Relaxed structures: P-3m1 Sm2O2S(0001) on P63/mmc MoTe2(0001)

7 cells of Sm2O2S(0001) on 9 of MoTe2(0001), with [41-50] along [11-20]; the film is strained by +3.3% and +3.3% in the plane and −2.2% along its normal. The learned potential PET-MAD placed the film on the substrate, for up to three pairs of terminations. DFT then relaxed up to 6 Å on each side of the interface, with the rest of the substrate held and the rest of the film rigid, and the same atoms of each slab alone.

The interface (36 Mo, 42 O, 21 S, 42 Sm and 72 Te atoms), relaxed in r2SCAN+rVV10:
213
Lattice="10.6375 0 0 -5.3187 9.2123 0 0 0 60.48" pbc="T T F"
Te 1.768 1.024 7.56
Te 5.314 1.024 7.56
Te 8.86 1.024 7.56
Te -0.005 4.094 7.56
Te 3.541 4.094 7.56
Te 7.087 4.094 7.56
Te -1.778 7.165 7.56
Te 1.768 7.165 7.56
Te 5.314 7.165 7.56
Mo -0.007 2.048 9.349
Mo 3.539 2.048 9.349
Mo 7.085 2.048 9.349
Mo -1.78 5.119 9.349
Mo 1.766 5.119 9.349
Mo 5.312 5.119 9.349
Mo -3.553 8.19 9.349
Mo -0.007 8.19 9.349
Mo 3.539 8.19 9.349
Te 1.767 1.024 11.143
Te 5.313 1.024 11.143
Te 8.859 1.024 11.143
Te -0.006 4.094 11.143
Te 3.54 4.094 11.143
Te 7.086 4.094 11.143
Te -1.779 7.165 11.143
Te 1.767 7.165 11.143
Te 5.313 7.165 11.143
Te 0 2.047 14.621
Te 3.546 2.047 14.621
Te 7.092 2.047 14.621
Te -1.773 5.118 14.621
Te 1.773 5.118 14.621
Te 5.319 5.118 14.621
Te -3.546 8.189 14.621
Te 0 8.189 14.621
Te 3.546 8.189 14.621
Mo 1.773 1.024 16.416
Mo 5.319 1.024 16.416
Mo 8.865 1.024 16.416
Mo 0 4.094 16.416
Mo 3.546 4.094 16.416
Mo 7.092 4.094 16.416
Mo -1.773 7.165 16.416
Mo 1.773 7.165 16.416
Mo 5.319 7.165 16.416
Te 0 2.047 18.212
Te 3.546 2.047 18.212
Te 7.092 2.047 18.212
Te -1.773 5.118 18.212
Te 1.773 5.118 18.212
Te 5.319 5.118 18.212
Te -3.546 8.189 18.212
Te 0 8.189 18.212
Te 3.546 8.189 18.212
Te 1.773 1.024 21.741
Te 5.319 1.024 21.741
Te 8.865 1.024 21.741
Te 0 4.094 21.741
Te 3.546 4.094 21.741
Te 7.092 4.094 21.741
Te -1.773 7.165 21.741
Te 1.773 7.165 21.741
Te 5.319 7.165 21.741
Mo 0 2.047 23.536
Mo 3.546 2.047 23.536
Mo 7.092 2.047 23.536
Mo -1.773 5.118 23.536
Mo 1.773 5.118 23.536
Mo 5.319 5.118 23.536
Mo -3.546 8.189 23.536
Mo 0 8.189 23.536
Mo 3.546 8.189 23.536
Te 1.773 1.024 25.331
Te 5.319 1.024 25.331
Te 8.865 1.024 25.331
Te 0 4.094 25.331
Te 3.546 4.094 25.331
Te 7.092 4.094 25.331
Te -1.773 7.165 25.331
Te 1.773 7.165 25.331
Te 5.319 7.165 25.331
Te 3.533 2.041 28.827
Te 7.098 2.04 28.842
Te 0.003 2.058 28.842
Te -1.784 5.116 28.842
Te 1.753 5.135 28.825
Te 5.313 5.094 28.824
Te -3.535 8.182 28.827
Te -0.001 8.203 28.827
Te 3.568 8.198 28.825
Mo 1.769 1.015 30.628
Mo 5.312 1.032 30.628
Mo 8.882 1.025 30.637
Mo -0.01 4.109 30.637
Mo 3.516 4.091 30.609
Mo 7.083 4.079 30.637
Mo 5.336 7.142 30.608
Mo -1.764 7.167 30.628
Mo 1.783 7.193 30.609
Te 3.525 2.048 32.421
Te 7.091 2.027 32.429
Te 0.018 2.058 32.429
Te -1.792 5.129 32.429
Te 5.285 5.09 32.402
Te 1.763 5.162 32.403
Te -3.537 8.171 32.421
Te 0.009 8.207 32.421
Te 3.586 8.176 32.402
O 8.867 3.061 35.446
O 1.269 0.425 35.462
O 5.064 1.747 35.461
O 2.054 4.338 35.474
O 5.849 5.734 35.475
O -1.007 7.012 35.461
O 2.743 8.322 35.475
Sm 7.339 1.315 35.98
Sm 0.506 2.611 35.979
Sm 4.301 3.926 36.004
Sm -2.519 5.258 35.979
Sm 1.262 6.582 36.004
Sm 5.081 7.887 36.005
Sm -1.77 9.202 35.987
S 9.625 0.868 37.837
S 2.794 2.178 37.839
S 6.59 3.501 37.837
S -0.25 4.814 37.837
S 3.549 6.132 37.843
S -3.287 7.455 37.84
S 0.502 8.763 37.839
Sm 1.269 0.43 39.675
Sm 5.069 1.745 39.675
Sm 8.868 3.061 39.674
Sm 2.029 4.379 39.674
Sm 5.827 5.692 39.674
Sm -1.01 7.009 39.675
Sm 2.79 8.325 39.674
O 7.348 1.306 40.257
O 0.51 2.623 40.257
O 4.309 3.939 40.257
O -2.53 5.255 40.257
O 1.27 6.571 40.257
O 5.069 7.887 40.257
O -1.77 9.203 40.257
O 1.268 0.428 41.941
O 5.067 1.745 41.941
O 8.866 3.061 41.941
O 2.028 4.377 41.941
O 5.827 5.693 41.941
O -1.011 7.009 41.941
O 2.788 8.325 41.941
Sm 7.348 1.307 42.526
Sm 0.51 2.623 42.526
Sm 4.309 3.939 42.526
Sm -2.529 5.255 42.526
Sm 1.27 6.571 42.526
Sm 5.069 7.887 42.526
Sm -1.769 9.203 42.526
S 9.627 0.869 44.385
S 2.788 2.185 44.385
S 6.588 3.501 44.385
S -0.251 4.817 44.385
S 3.548 6.133 44.385
S -3.29 7.449 44.385
S 0.509 8.765 44.385
Sm 1.27 0.429 46.246
Sm 5.069 1.745 46.246
Sm 8.868 3.061 46.246
Sm 2.03 4.377 46.246
Sm 5.829 5.693 46.246
Sm -1.01 7.009 46.246
Sm 2.789 8.325 46.246
O 7.348 1.306 46.831
O 0.51 2.623 46.831
O 4.309 3.939 46.831
O -2.53 5.255 46.831
O 1.27 6.571 46.831
O 5.069 7.887 46.831
O -1.77 9.203 46.831
O 1.268 0.428 48.515
O 5.067 1.745 48.515
O 8.866 3.061 48.515
O 2.028 4.377 48.515
O 5.827 5.693 48.515
O -1.011 7.009 48.515
O 2.788 8.325 48.515
Sm 7.348 1.3 49.036
Sm 0.51 2.616 49.036
Sm 4.309 3.933 49.036
Sm -2.529 5.249 49.036
Sm 1.27 6.565 49.036
Sm 5.069 7.881 49.036
Sm -1.769 9.197 49.036
S 9.625 0.865 50.838
S 2.786 2.181 50.838
S 6.585 3.497 50.838
S -0.253 4.813 50.838
S 3.546 6.129 50.838
S -3.292 7.445 50.838
S 0.507 8.761 50.838
Sm 1.271 0.425 52.651
Sm 5.07 1.741 52.651
Sm 8.869 3.057 52.651
Sm 2.031 4.373 52.651
Sm 5.83 5.689 52.651
Sm -1.009 7.005 52.651
Sm 2.791 8.321 52.651
O 7.348 1.304 53.169
O 0.51 2.62 53.169
O 4.309 3.936 53.169
O -2.529 5.252 53.169
O 1.27 6.568 53.169
O 5.069 7.884 53.169
O -1.77 9.2 53.169

The strained slab of P-3m1 Sm2O2S(0001) alone (42 O, 21 S and 42 Sm atoms), relaxed in r2SCAN+rVV10:
105
Lattice="10.6375 0 0 -5.3187 9.2123 0 0 0 32" pbc="T T F"
O 1.281 0.42 7.156
O 5.072 1.746 7.157
O -1.76 3.06 7.158
O 2.03 4.375 7.154
O 5.844 5.685 7.153
O -0.995 7.013 7.156
O 2.803 8.332 7.154
Sm 7.362 1.302 7.699
Sm 0.519 2.627 7.699
Sm 4.322 3.932 7.697
Sm -2.525 5.249 7.699
Sm 1.273 6.568 7.696
Sm 5.081 7.89 7.696
Sm -1.76 9.201 7.696
S 9.637 0.866 9.547
S 2.798 2.184 9.548
S 6.598 3.498 9.547
S -0.241 4.814 9.547
S 3.559 6.13 9.545
S -3.281 7.445 9.548
S 0.522 8.762 9.548
Sm 1.28 0.428 11.385
Sm 5.079 1.742 11.385
Sm -1.76 3.059 11.386
Sm 2.039 4.376 11.384
Sm 5.837 5.692 11.384
Sm -1.002 7.008 11.385
Sm 2.799 8.323 11.384
O 7.358 1.305 11.969
O 0.52 2.621 11.969
O 4.319 3.937 11.969
O -2.52 5.253 11.969
O 1.279 6.569 11.969
O 5.078 7.885 11.969
O -1.76 9.201 11.969
O 1.278 0.427 13.653
O 5.077 1.743 13.653
O -1.762 3.059 13.653
O 2.038 4.375 13.653
O 5.837 5.691 13.653
O -1.002 7.007 13.653
O 2.797 8.323 13.653
Sm 7.358 1.305 14.238
Sm 0.52 2.621 14.238
Sm 4.319 3.937 14.238
Sm -2.52 5.253 14.238
Sm 1.28 6.569 14.238
Sm 5.079 7.885 14.238
Sm -1.76 9.201 14.238
S 9.637 0.867 16.098
S 2.798 2.183 16.098
S 6.597 3.499 16.098
S -0.241 4.815 16.098
S 3.558 6.131 16.098
S -3.28 7.447 16.098
S 0.519 8.763 16.098
Sm 1.28 0.427 17.958
Sm 5.079 1.743 17.958
Sm -1.76 3.059 17.958
Sm 2.039 4.375 17.958
Sm 5.838 5.692 17.958
Sm -1 7.008 17.958
Sm 2.799 8.324 17.958
O 7.358 1.305 18.543
O 0.52 2.621 18.543
O 4.319 3.937 18.543
O -2.52 5.253 18.543
O 1.279 6.569 18.543
O 5.078 7.885 18.543
O -1.76 9.201 18.543
O 1.278 0.427 20.227
O 5.077 1.743 20.227
O -1.762 3.059 20.227
O 2.038 4.375 20.227
O 5.837 5.691 20.227
O -1.002 7.007 20.227
O 2.797 8.323 20.227
Sm 7.358 1.299 20.748
Sm 0.52 2.615 20.748
Sm 4.319 3.931 20.748
Sm -2.52 5.247 20.748
Sm 1.28 6.563 20.748
Sm 5.079 7.879 20.748
Sm -1.76 9.195 20.748
S 9.634 0.863 22.55
S 2.796 2.179 22.55
S 6.595 3.496 22.55
S -0.243 4.812 22.55
S 3.556 6.128 22.55
S -3.283 7.444 22.55
S 0.517 8.76 22.55
Sm 1.281 0.423 24.363
Sm 5.08 1.739 24.363
Sm -1.759 3.055 24.363
Sm 2.041 4.371 24.363
Sm 5.84 5.687 24.363
Sm -0.999 7.003 24.363
Sm 2.8 8.319 24.363
O 7.358 1.302 24.881
O 0.519 2.618 24.881
O 4.319 3.934 24.881
O -2.52 5.25 24.881
O 1.279 6.566 24.881
O 5.078 7.882 24.881
O -1.76 9.198 24.881
